Relaxed structures: amorphous C45H45B10 at 2.194 g/cm³

A learned potential made each cell by melting and quenching, and DFT then relaxed it at 0 K.

A cell of the glass, at a fixed density (B15C67H67), relaxed in r2SCAN+rVV10:
149
Lattice="9.2166 0 0 0 9.2166 0 0 0 9.2166" pbc="T T T"
B 6.459 5.551 0.023
H 6.065 1.622 0.141
B 5.033 4.528 0.132
B 3.833 7.539 0.121
B 5.132 8.896 0.197
C 6.516 4.033 0.291
H 7.524 2.029 0.445
C 3.75 3.78 0.443
C 1.506 4.827 0.355
C 1.891 6.314 0.444
H 2.672 9.188 0.372
C 0.692 8.588 0.522
C 6.485 8.142 0.551
B 4.807 6.14 0.657
H 8.246 6.57 0.755
C 0.791 1.78 0.93
H 8.767 4.434 0.936
H 1.875 1.783 1.037
B 4.292 2.482 1.022
C 6.186 6.72 0.978
C 3.471 8.871 1.02
C 0.957 7.303 1.173
H 8.35 0.616 1.28
H 6.329 3.648 1.298
B 3.28 6.381 1.349
C 0.233 0.478 1.413
H 1.635 4.433 1.359
B 4.264 0.879 1.462
H 0.422 2.606 1.531
H 3.364 1.807 1.634
B 3.961 4.9 1.587
C 8.827 6.796 1.633
B 7.142 8.807 1.794
H 5.044 2.733 1.895
H 6.48 6.491 1.973
H 1.471 7.597 2.093
B 3.578 7.807 2.1
H 8.932 5.862 2.16
H 7.297 4.673 2.34
H 8.085 2.2 2.426
H 1.636 5.877 2.401
C 6.54 0.828 2.493
C 8.052 7.766 2.527
H 0.106 4.189 2.603
C 0.509 0.16 2.823
C 5.103 0.545 2.765
C 7.071 2.031 2.774
H 2.113 2.958 2.779
H 5.462 7.635 2.963
H 2.467 0.922 3.079
C 3.959 4.639 3.14
C 4.651 8.334 3.12
H 3.601 3.624 3.166
H 6.145 5.517 3.19
H 7.411 7.171 3.166
C 6.908 4.725 3.351
C 1.538 5.608 3.42
C 8.933 8.495 3.394
H 4.792 1.241 3.522
C 0.709 4.343 3.497
C 1.568 0.718 3.659
C 1.607 3.195 3.712
B 6.579 3.154 3.739
H 5.335 3.071 3.887
B 5.294 4.404 3.938
C 2.945 5.517 3.947
H 1.011 6.436 3.896
H 7.609 5.156 4.046
H 3.342 6.525 4.018
H 9.161 1.991 4.075
H 3.418 2.209 4.177
H 6.136 7.129 4.182
H 2.018 7.938 4.212
H 4.367 8.242 4.167
H 7.013 0.256 4.323
C 1.009 1.978 4.296
H 0.002 4.38 4.304
H 2.346 3.54 4.412
C 1.858 8.897 4.701
H 6.96 2.969 4.835
C 8.747 8.295 4.82
H 4.034 0.824 5.014
H 2.857 5.192 4.981
H 8.564 7.233 4.967
C 3.717 1.842 5.138
C 6.186 6.989 5.249
H 2.756 9.101 5.233
C 7.515 9.097 5.208
H 8.051 1.88 5.268
H 4.618 2.364 5.428
C 5.053 4.847 5.431
H 7.019 6.304 5.376
H 8.297 3.741 5.574
H 4.079 4.404 5.562
H 0.9 5.37 5.661
C 5.01 6.271 5.734
C 0.695 8.74 5.671
C 1.181 1.966 5.794
C 6.523 8.262 5.938
C 8.024 1.082 5.99
H 1.732 6.969 5.975
H 0.779 2.915 6.148
C 2.678 2.002 6.217
C 8.236 4.61 6.204
H 5.933 3.185 6.268
C 0.038 5.515 6.287
C 0.305 0.862 6.403
C 5.391 9.013 6.443
H 2.785 3.012 6.545
C 5.839 4.21 6.559
C 4.117 6.85 6.613
C 1.083 7.598 6.585
C 4.161 8.305 6.719
H 7.058 7.976 6.837
C 5.645 1.011 6.946
H 1.98 4.691 6.877
C 7.075 4.872 6.865
C 7.036 1.517 7.047
H 3.637 4.169 7.018
C 9.185 6.706 7.018
H 7.068 2.587 7.139
C 3.094 8.953 7.219
C 3.182 1.195 7.433
H 9.018 3.414 7.377
H 5.219 4.292 7.454
C 2.886 4.757 7.493
C 3.268 6.167 7.517
H 6.013 6.484 7.54
H 4.615 2.704 7.743
C 1.932 8.124 7.704
C 4.596 1.625 7.793
C 6.981 5.978 7.754
C 8.061 6.955 7.819
C 0.545 0.921 7.896
H 7.392 1.168 8.007
H 2.584 1.46 8.291
C 8.965 3.232 8.426
H 8.019 9.201 8.36
H 2.094 3.126 8.497
C 2.569 6.993 8.471
H 4.755 7.975 8.524
C 1.046 8.939 8.508
C 0.416 1.976 8.72
H 8.837 5.28 8.688
B 7.622 8.177 8.687
C 2.543 4.072 8.789
B 7.535 3.037 9.047
C 5.054 1.274 9.213
C 0.094 4.48 9.21

A cell of the glass, at a fixed density (B15C67H67), relaxed in r2SCAN+rVV10:
149
Lattice="9.2166 0 0 0 9.2166 0 0 0 9.2166" pbc="T T T"
H 1.267 0.112 0.107
C 4.3 2.701 0.129
H 5.269 5.303 0.103
H 3.792 6.162 0.121
H 5.841 7.117 0.206
C 8.736 5.489 0.331
H 8.467 8.996 0.292
H 6.999 2.75 0.362
C 2.182 3.886 0.529
C 3.671 4.027 0.58
H 2.39 6.682 0.617
C 1.522 7.319 0.584
H 1.891 2.908 0.867
H 0.006 2.522 0.973
H 0.045 4.784 0.965
C 5.463 9.018 0.971
C 3.993 0.16 1.063
H 1.788 1.032 1.116
H 6.694 4.338 1.124
H 1.704 4.623 1.153
C 7.67 6.105 1.189
C 5.919 7.629 1.168
C 4.106 1.71 1.278
C 8.25 8.807 1.35
H 3.955 4.164 1.618
C 6.714 5.272 1.637
C 7.408 7.538 1.598
H 3.169 2.019 1.712
H 2.904 5.72 1.81
C 6.125 0.688 1.919
C 7.444 0.716 1.942
H 7.73 3.536 1.905
C 1.12 0.999 1.95
C 0.208 2.149 1.951
H 5.57 3.636 2.023
C 1.256 7.73 1.964
H 2.336 8.453 2.102
C 5.158 6.852 2.154
C 0.353 8.879 2.168
C 3.477 8.702 2.348
C 5.19 1.712 2.406
H 0.646 2.987 2.477
H 0.601 4.933 2.483
C 5.597 5.638 2.499
C 8.178 1.745 2.671
H 2.637 3.259 2.712
H 7.335 7.524 2.692
H 1.746 1.106 2.82
C 5.894 2.97 2.8
C 7.392 2.993 2.769
C 2.92 6.141 2.798
C 3.943 7.328 2.796
H 8.703 6.164 3.071
C 1.574 6.772 3.081
C 0.465 5.73 3.197
C 3.402 0.399 3.489
C 4.232 1.458 3.498
H 7.763 3.593 3.572
C 9.212 8.982 3.618
C 2.843 3.598 3.72
C 3.391 5.044 3.742
C 4.931 5.004 3.724
C 8.727 1.122 3.93
H 4.168 7.477 3.851
H 8.461 8.238 3.88
H 0.661 3.525 4.031
C 5.295 3.552 4.087
H 0.391 1.691 4.163
H 0.515 5.307 4.178
C 4.002 2.685 4.328
H 5.929 6.914 4.261
C 1.591 7.395 4.42
C 1.6 3.419 4.543
C 2.458 0.238 4.568
H 8.271 4.596 4.606
H 7.808 6.811 4.57
C 1.129 8.723 4.555
H 3.164 5.354 4.745
H 7.079 2.084 4.846
H 5.471 0.815 5.018
H 1.579 2.42 4.952
B 5.353 5.908 4.988
B 7.852 1.144 5.184
B 6.778 6.812 5.152
B 6.121 3.777 5.414
H 1.558 4.138 5.352
H 3.651 7.267 5.38
C 7.75 4.268 5.477
H 0.706 8.886 5.538
B 6.423 0.203 5.627
H 1.925 5.677 5.619
H 0.395 6.472 5.65
C 1.484 6.659 5.634
C 2.747 0.918 5.715
C 3.707 2.049 5.712
B 7.586 2.769 5.869
C 4.353 6.664 5.949
B 6.567 5.275 5.987
B 5.155 1.41 6.183
C 6.409 7.946 6.16
H 3.751 5.918 6.469
H 8.513 7.693 6.485
B 8.717 1.711 6.577
C 6.042 2.621 6.619
H 3.855 3.939 6.743
H 8.683 6.037 6.705
B 7.688 0.486 6.767
B 8.136 5.027 6.785
H 4.82 0.532 6.944
C 3.311 3.007 6.863
B 1.758 3.124 6.894
C 5.127 7.544 6.922
C 2.038 0.703 7.021
H 1.239 4.137 7.013
C 1.842 7.248 6.965
H 2.909 7.312 7.035
C 7.684 8.176 6.986
C 0.969 1.838 7.133
H 0.904 5.427 7.289
H 5.578 3.253 7.358
B 7.348 2.147 7.471
C 1.423 8.576 7.486
H 0.358 8.726 7.474
H 8.918 4.251 7.553
C 6.816 5.26 7.652
H 5.413 6.848 7.706
H 6.012 4.622 7.949
C 1.392 6.138 7.891
B 4.65 8.674 7.925
H 4.132 5.12 7.986
H 7.624 7.774 7.987
C 3.029 1.041 8.111
C 3.568 2.252 8.143
H 6.768 6.215 8.132
H 0.801 1.913 8.22
H 2.263 5.648 8.283
B 8.049 4.464 8.457
H 9.022 7.307 8.597
H 6.8 9.067 8.595
H 5.774 1.22 8.657
C 5.793 0.148 8.779
C 7.688 2.93 8.757
H 1.764 3.991 8.755
C 1.875 8.533 8.937
C 3.321 9.055 8.919
H 8.589 2.419 9.046
C 0.466 6.547 8.988
C 4.23 5.209 9.059
H 5.359 2.884 9.172

A cell of the glass, at a fixed density (B14C66H66), relaxed in r2SCAN+rVV10:
146
Lattice="9.1453 0 0 0 9.1453 0 0 0 9.1453" pbc="T T T"
H 8.445 0.563 0.078
C 0.965 2.629 0.189
H 0.355 5.481 0.233
H 7.883 4.287 0.444
C 7.819 7.718 0.516
C 1.582 0.045 0.551
H 3.272 3.658 0.733
H 5.938 0.22 0.842
C 7.21 5.059 0.806
H 5.91 6.842 0.756
C 5.853 4.378 0.854
C 2.308 5.565 0.87
C 1.182 1.399 1.04
H 4.651 2.665 0.968
C 5.714 2.887 1.025
C 4.754 5.141 1.052
C 0.629 3.705 1.192
C 0.854 5.144 1.16
C 3.392 4.593 1.292
C 5.047 6.557 1.32
B 2.548 7.04 1.282
C 4.021 7.614 1.313
H 7.057 7.837 1.268
H 3.767 1.016 1.357
H 8.092 2.655 1.451
C 1.389 8.005 1.474
H 2.03 1.733 1.586
B 9.044 7.439 1.607
B 9.093 1.579 1.951
C 8.905 3.136 2.075
C 7.707 5.488 2.203
C 0.001 5.899 2.153
H 2.232 3.055 2.292
H 3.315 4.341 2.332
H 2.528 0.398 2.449
C 3.559 0.682 2.379
C 8.085 0.683 2.362
B 6.612 0.961 2.426
C 6.092 2.441 2.463
H 1.633 8.264 2.513
C 4.316 8.577 2.6
H 8.238 7.498 2.695
H 6.887 3.089 2.819
B 5.352 6.042 2.762
H 8.487 3.668 2.907
H 6.352 7.986 2.912
C 5.759 8.894 2.85
H 3.167 6.046 2.998
B 8.574 8.594 3.045
H 0.482 6.006 3.118
C 6.796 5.74 3.198
B 3.649 1.922 3.296
C 2.311 2.705 3.31
H 1.511 1.988 3.366
C 4.966 2.724 3.448
H 4.753 3.798 3.355
H 1.129 4.393 3.592
C 4.048 6.284 3.599
H 5.76 0.081 3.9
H 9.027 2.009 3.875
C 3.902 7.781 3.886
C 1.939 3.901 4.115
H 2.743 4.617 4.126
H 2.854 7.964 4.122
H 0.899 7.396 4.247
C 0.492 8.403 4.242
H 3.679 0.925 4.394
H 0.024 5.23 4.441
H 7.128 1.291 4.488
H 3.919 5.724 4.503
C 8.13 8.554 4.503
B 1.202 0.478 4.731
C 7.124 5.912 4.705
H 5.439 4.741 4.837
C 0.032 1.604 4.861
C 5.311 2.53 4.902
C 8.285 5.035 5.006
C 7.891 0.795 5.081
H 5.37 1.472 5.149
H 6.299 2.933 5.099
H 5.988 7.845 5.133
B 2.814 0.793 5.229
B 7.52 7.374 5.242
B 4.767 7.929 5.196
H 2.24 1.845 5.32
H 4.033 4.14 5.294
H 1.94 6.568 5.393
C 1.606 3.557 5.531
C 5.944 5.357 5.554
C 0.273 2.819 5.739
C 8.245 3.76 5.652
C 4.277 3.204 5.786
H 5.25 6.157 5.822
B 2.857 2.607 6.07
H 0.63 0.334 6.184
H 3.358 5.868 6.175
C 2.281 6.004 6.257
H 0.004 7.375 6.285
H 6.33 0.296 6.406
C 1.603 4.687 6.447
C 3.373 0.138 6.529
C 7.352 0.667 6.47
H 0.548 5.168 6.454
C 4.222 8.221 6.59
B 8.375 5.108 6.652
C 8.134 7.493 6.685
H 0.263 2.494 6.778
C 7.439 3.814 6.818
C 6.109 4.497 6.82
H 7.313 1.632 6.932
H 5.481 1.585 7.085
C 4.942 3.575 7.079
C 0.404 0.164 7.215
C 8.133 8.867 7.335
C 2.538 2.105 7.504
H 6.824 6.235 7.537
C 7.925 6.293 7.519
H 1.102 8.547 7.474
H 7.639 3.083 7.561
C 1.976 6.605 7.606
C 2.899 0.758 7.726
H 0.584 1.081 7.737
H 4.244 4.139 7.688
H 6.055 5.067 7.736
C 5.317 2.331 7.838
H 0.908 6.727 7.763
H 2.443 7.546 7.758
C 1.677 4.356 7.909
H 4.475 6.596 7.92
C 4.625 7.682 7.923
H 5.704 7.737 8.067
H 0.663 4.523 8.247
H 5.682 0.271 8.319
H 4.417 2.005 8.337
C 1.917 2.98 8.309
H 3.511 5.353 8.307
C 2.455 5.51 8.506
H 0.017 2.51 8.745
C 7.73 9.005 8.822
C 2.86 0.013 8.923
H 7.333 2.472 8.861
H 0.879 8.893 8.948
C 6.31 2.118 8.99
B 7.675 6.343 9.031
C 6.384 0.583 9.065
C 3.858 8.215 9.113

A cell of the glass, at a fixed density (B15C65H65), relaxed in r2SCAN+rVV10:
145
Lattice="9.1386 0 0 0 9.1386 0 0 0 9.1386" pbc="T T T"
C 3.431 4.755 0.121
H 5.878 0.604 0.238
B 3.689 3.198 0.235
C 1.927 8.684 0.155
H 5.821 3.313 0.326
H 0.907 8.967 0.338
H 3.868 0.486 0.388
C 2.823 0.751 0.477
H 8.828 7.517 0.568
H 6.315 8.002 0.589
C 4.351 5.78 0.686
H 7.821 2.815 0.764
C 2.148 7.277 0.841
H 7.757 5.166 0.912
H 0.462 1.107 0.96
B 3.709 7.206 1.031
H 8.116 9.073 1.001
C 5.08 2.987 1.068
H 5.354 1.973 1.31
H 2.682 3.121 1.348
C 2.559 4.239 1.302
B 0.953 4.28 1.278
C 8.456 8.112 1.392
H 4.901 8.959 1.56
H 6.058 6.089 1.713
H 7.565 7.595 1.716
C 7.971 2.755 1.841
C 5.195 5.462 1.809
B 2.396 1.198 1.872
C 0.86 1.481 1.891
C 0.39 2.881 2.016
C 7.89 5.132 1.986
B 5.505 4.029 2.118
H 0.433 6.248 2.06
C 4.492 8.091 2.061
H 7.604 1.786 2.156
H 3.03 4.502 2.24
C 0.21 5.204 2.335
B 1.528 7.242 2.334
H 7.409 5.985 2.382
H 4.433 1.173 2.506
C 7.31 3.879 2.482
H 5.348 7.616 2.5
H 3.536 2.598 2.605
C 0.27 8.196 2.574
H 4.78 5.848 2.749
H 5.943 0.513 2.866
C 3.491 1.537 2.861
H 3.892 8.473 2.872
B 0.58 0.496 3.039
H 0.623 3.118 3.05
H 7.105 8.432 3.057
H 3.099 5.98 3.168
H 6.628 6.932 3.374
H 8.848 7.763 3.386
C 6.709 0.159 3.533
H 7.522 0.867 3.575
H 5.987 1.864 3.593
C 6.361 3.906 3.56
C 2.287 6.538 3.633
H 4.154 4.668 3.75
C 0.432 4.977 3.77
H 8.116 6.367 4.047
H 4.929 6.803 4.054
H 2.692 3.812 4.15
C 3.541 1.63 4.313
C 5.916 2.67 4.278
H 8.415 3.167 4.347
C 7.068 6.558 4.287
C 1.476 5.528 4.394
C 3.704 4.024 4.479
B 6.412 5.135 4.524
H 0.541 7.379 4.523
C 3.005 7.514 4.501
C 0.602 0.919 4.556
H 1.045 1.9 4.639
H 2.584 1.998 4.66
C 4.447 2.743 4.711
C 8.78 4.118 4.709
H 8.715 1.111 4.871
C 4.406 7.244 4.889
C 6.268 8.973 4.948
C 2.614 8.704 5.016
H 7.891 4.648 5.111
C 3.73 0.466 5.24
C 7.085 7.719 5.233
C 4.878 8.62 5.317
H 1.325 3.267 5.487
C 0.523 7.734 5.528
C 1.295 9.074 5.517
C 6.552 2.281 5.649
C 0.573 3.978 5.827
B 3.828 4.57 5.917
C 1.399 5.248 5.912
C 8.318 8.128 5.86
C 6.563 0.944 5.989
B 5.624 4.912 5.979
H 8.254 0.014 6.14
B 4.55 6.291 6.187
H 2.215 6.924 6.186
B 4.48 2.511 6.251
C 1.175 6.698 6.384
C 3.855 1.192 6.62
C 6.41 3.458 6.626
H 2.122 2.365 6.66
H 0.201 3.559 6.742
H 5.831 5.914 6.676
C 7.346 7.361 6.676
H 8.787 1.564 6.816
C 2.547 4.74 6.82
H 7.62 6.341 6.898
B 4.673 9.003 6.921
C 1.49 0.434 7.036
C 5.013 3.746 6.984
H 2.258 3.755 7.145
C 2.541 1.544 7.232
C 6.287 0.324 7.336
H 8.046 4.684 7.256
C 3.876 6.509 7.536
C 0.184 1.013 7.585
C 7.386 3.921 7.649
B 3.516 7.983 7.56
C 6.663 8.129 7.641
C 1.086 7.168 7.779
C 1.995 8.38 7.842
H 8.664 0.256 7.999
H 8.027 3.134 8.031
H 4.851 4.155 7.969
H 0.067 7.453 8.045
C 2.84 5.537 8.082
H 0.754 4.426 8.159
H 0.371 1.725 8.385
H 5.472 1.942 8.354
C 6.207 1.182 8.522
H 6.847 4.38 8.478
C 2.677 2.009 8.705
B 4.806 6.842 8.745
H 7.167 1.614 8.786
C 1.644 6.227 8.787
C 6.303 7.401 8.833
H 1.718 2.483 8.931
H 8.796 5.497 8.933
C 0.653 5.065 9.028
H 6.989 6.566 8.957
H 4.178 7.965 9.12

A cell of the glass, at a fixed density (B15C67H67), relaxed in r2SCAN+rVV10:
149
Lattice="9.2166 0 0 0 9.2166 0 0 0 9.2166" pbc="T T T"
C 6.184 2.395 0.056
H 2.372 6.396 0.149
H 1.127 7.93 0.247
H 5.069 4.384 0.365
C 1.225 1.253 0.511
H 7.667 4.297 0.489
H 0.876 5.871 0.52
C 8.101 6.482 0.528
H 0.21 0.895 0.576
C 0.569 4.845 0.6
C 3.632 0.745 0.701
H 3.536 3.702 0.798
H 8.425 8.632 0.835
C 8.323 5.054 0.888
C 6.155 9.074 0.87
C 2.225 0.285 1.109
H 1.35 2.182 1.083
C 4.148 6.747 1.115
C 2.634 6.782 1.117
C 4.406 4.213 1.191
C 1.722 8.015 1.16
H 8.541 2.662 1.29
H 2.205 3.885 1.337
H 5.927 8.196 1.444
H 4.091 1.241 1.547
C 6.113 2.446 1.58
H 6.438 5.095 1.567
H 4.523 7.639 1.591
B 8.406 7.575 1.615
C 1.36 4.4 1.798
B 6.45 0.961 1.908
H 7.089 2.851 1.86
H 8.986 0.209 2.044
H 8.253 4.997 1.968
C 4.449 5.511 1.977
H 2.16 0.623 2.127
B 2.236 5.617 2.137
B 9.204 2.262 2.169
C 5.206 3.482 2.228
H 6.415 6.982 2.248
C 0.66 7.633 2.244
H 2.928 2.339 2.338
H 0.768 6.53 2.391
C 5.858 4.972 2.468
C 7.269 7.457 2.718
H 4.56 0.531 2.796
C 8.821 0.901 2.846
C 0.931 3.346 2.813
H 2.808 8.929 3.003
C 3.41 5.489 3.1
C 7.34 0.722 3.199
B 2.096 2.429 3.189
C 4.396 3.178 3.438
H 8.389 4.288 3.49
C 6.785 8.599 3.599
C 0.853 8.011 3.726
B 6.762 5.343 3.788
C 7.723 6.555 3.843
C 3.483 6.827 3.833
C 0.541 0.439 3.925
C 4.382 0.565 3.886
C 9.181 3.693 3.938
C 3.54 4.228 3.873
C 2.96 0.142 4.049
H 7.157 1.482 3.962
H 5.446 6.397 4.041
B 2.416 7.938 4.035
B 5.357 8.576 4.041
C 4.736 7.209 4.091
C 1.913 1.214 4.155
H 5.811 1.952 4.18
C 4.739 1.98 4.293
H 8.674 2.781 4.27
H 1.67 5.794 4.337
H 6.511 3.394 4.351
B 8.997 7.042 4.511
C 6.507 4.327 4.903
H 5.438 4.549 5.011
B 7.22 7.679 5.036
C 2.865 4.24 5.08
C 0.07 0.124 5.233
C 0.4 4.408 5.189
C 1.734 5.156 5.211
H 8.849 5.148 5.376
C 1.768 1.625 5.61
H 1.055 2.427 5.639
H 9.172 6.771 5.632
H 7.427 2.069 5.714
H 4.654 3.46 5.726
H 7.354 0.394 5.837
B 4.559 2.228 5.836
C 8.081 8.798 5.775
H 0.363 3.759 6.04
H 5.773 6.212 6.001
H 3.936 6.44 6.096
H 1.825 8.798 6.092
C 1.113 0.403 6.186
H 3.648 1.108 6.209
H 1.418 6.974 6.164
H 5.088 8.628 6.197
B 3.543 3.578 6.282
B 6.999 4.029 6.318
C 6.398 7.004 6.398
H 5.883 0.819 6.526
C 2.968 1.988 6.45
C 1.879 6.035 6.458
C 7.01 2.508 6.627
H 3.276 8.619 6.658
H 8.287 8.486 6.792
C 5.653 1.802 6.882
H 5.208 4.645 6.948
C 3.243 6.484 6.932
C 5.625 8.133 7.009
H 0.103 2.901 7.112
H 9.209 5.633 7.118
H 7.663 2.195 7.42
C 4.285 4.381 7.447
H 6.393 8.808 7.359
H 8.812 0.848 7.542
C 7.313 4.979 7.478
C 7.206 6.436 7.463
C 3.283 7.9 7.47
C 0.633 0.563 7.561
C 0.966 5.583 7.556
C 2.75 1.787 7.881
H 8.167 4.597 8
C 3.812 5.655 8.044
C 0.49 2.951 8.112
H 2.441 8.11 8.123
H 0.659 8.838 8.101
H 4.527 3.626 8.171
H 6.514 4.719 8.184
H 0.95 6.437 8.231
C 4.626 7.988 8.163
C 1.351 1.665 8.307
C 5.223 1.62 8.37
C 1.082 4.315 8.465
H 7.771 0.352 8.565
H 2.134 4.084 8.619
C 7.605 7.136 8.622
C 3.79 1.608 8.729
H 8.825 2.787 8.731
H 3.012 5.36 8.69
H 6.275 3.397 8.859
C 4.689 6.622 8.901
H 5.706 6.278 8.998
B 4.912 0.051 9.115
H 7.166 1.958 9.093
B 7.408 8.64 9.204

A cell of the glass, at a fixed density (B14C66H66), relaxed in r2SCAN+rVV10:
146
Lattice="9.1453 0 0 0 9.1453 0 0 0 9.1453" pbc="T T T"
C 3.285 4.446 0.078
H 6.233 6.004 0.144
H 0.917 0.019 0.215
C 9.108 5.553 0.203
C 7.003 1.584 0.515
B 8.001 2.667 0.489
H 8.519 6.384 0.565
H 1.895 6.206 0.748
H 4.997 1.374 0.819
C 5.416 7.644 0.947
C 8.157 8.501 0.895
H 3.251 1.712 1.012
H 0.006 4.817 1.004
H 0.95 7.638 1.038
C 0.483 8.604 1.032
H 5.814 4.057 1.07
C 4.157 6.702 1.054
B 3.541 8.106 1.077
H 5.096 8.694 1.121
H 0.79 1.849 1.345
H 1.916 3.538 1.337
C 7.387 0.52 1.477
C 2.741 4.211 1.479
C 9.075 2.43 1.634
H 7.292 5.325 1.646
H 7.771 7.626 1.672
H 2.302 5.126 1.835
H 6.482 0.138 1.913
H 4.136 6.175 1.993
H 0.739 9.09 1.952
H 2.356 0.425 2.081
H 0.341 3.314 2.097
H 4.46 3.213 2.205
H 4.418 1.542 2.321
H 0.583 6.099 2.298
B 6.081 7.139 2.264
C 3.171 8.918 2.349
B 8.013 1.6 2.421
H 5.941 2.181 2.488
C 6.914 5.931 2.456
C 3.554 3.674 2.609
H 2.096 6.932 2.59
H 2.06 2.109 2.781
H 6.992 3.43 2.787
C 4.255 0.624 2.87
C 6.829 2.395 3.064
H 8.703 4.039 3.15
C 1.233 6.497 3.067
H 9.086 1.236 3.17
H 4.755 5.353 3.199
H 2.871 8.277 3.167
C 2.747 2.667 3.412
H 4.372 7.329 3.398
H 8.61 7.481 3.389
C 5.314 9.135 3.438
C 3.988 4.707 3.621
H 1.578 5.633 3.604
C 5.369 7.732 3.584
H 1.677 0.249 3.725
H 6.257 4.574 3.826
C 7.072 5.306 3.772
H 6.13 0.544 3.857
H 3.179 5.376 3.888
C 0.428 7.464 3.894
H 7.862 9.123 3.898
C 8.736 0.607 4.043
C 8.358 4.568 4.026
H 2.111 3.255 4.077
B 3.784 1.741 4.181
H 9.101 5.313 4.216
C 0.835 8.912 4.178
C 6.427 2.386 4.473
C 5.068 2.591 4.63
H 7.776 6.863 4.672
B 4.731 4.064 4.807
C 6.93 6.278 4.906
C 5.818 7.233 4.914
H 1.646 4.862 4.997
H 2.336 6.722 4.951
H 3.734 7.701 5.125
C 8.68 1.474 5.223
H 4.982 6.657 5.248
H 1.837 1.872 5.283
B 8.322 3.676 5.272
C 0.227 7.33 5.431
H 4.713 0.552 5.529
C 7.454 2.352 5.511
H 5.406 4.718 5.474
B 0.803 2.275 5.604
H 8.382 7.679 5.641
C 3.845 1.161 5.701
C 2.967 7.199 5.691
C 0.954 8.681 5.671
H 6.008 0.116 5.792
C 1.295 4.851 6.02
C 6.166 8.222 6.042
B 4.463 2.602 6.166
C 0.397 3.662 6.199
C 6.989 5.802 6.325
C 0.366 6.097 6.328
H 7.229 8.201 6.257
C 0.155 0.632 6.377
C 2.219 8.338 6.352
H 4.623 5.65 6.589
B 3.429 5.997 6.599
C 3.164 0.339 6.748
H 2.489 2.751 6.8
H 5.956 3.882 6.813
C 6.989 2.146 6.926
C 3.308 3.433 6.95
C 2.535 4.79 6.935
C 8.178 5.64 6.942
H 0.889 1.256 6.96
H 6.894 1.076 7.126
C 5.703 2.859 7.08
H 8.603 0.326 7.16
H 0.833 6.551 7.173
B 5.756 6.087 7.277
C 5.458 7.781 7.309
H 1.78 7.997 7.279
C 9.127 3.618 7.639
B 4.133 8.452 7.602
C 7.9 2.802 7.936
C 3.062 0.66 8.148
H 8.361 7.687 8.053
C 8.382 4.891 8.22
H 3.666 6.26 8.218
H 5.468 0.81 8.418
C 1.188 3.454 8.403
C 2.04 4.697 8.402
H 1.381 6.797 8.408
C 5.254 2.931 8.494
C 3.785 3.224 8.45
H 2.508 7.746 8.507
H 0.754 1.499 8.637
C 1.546 2.224 8.721
C 5.554 5.416 8.667
B 6.167 7.812 8.688
C 7.401 3.892 8.79
C 7.656 8.048 8.794
C 3.186 8.527 8.821
B 3.043 1.946 9.008
C 1.353 5.906 9.012
C 5.654 1.621 9.138
C 5.982 4.068 9.125
C 4.145 5.712 9.088
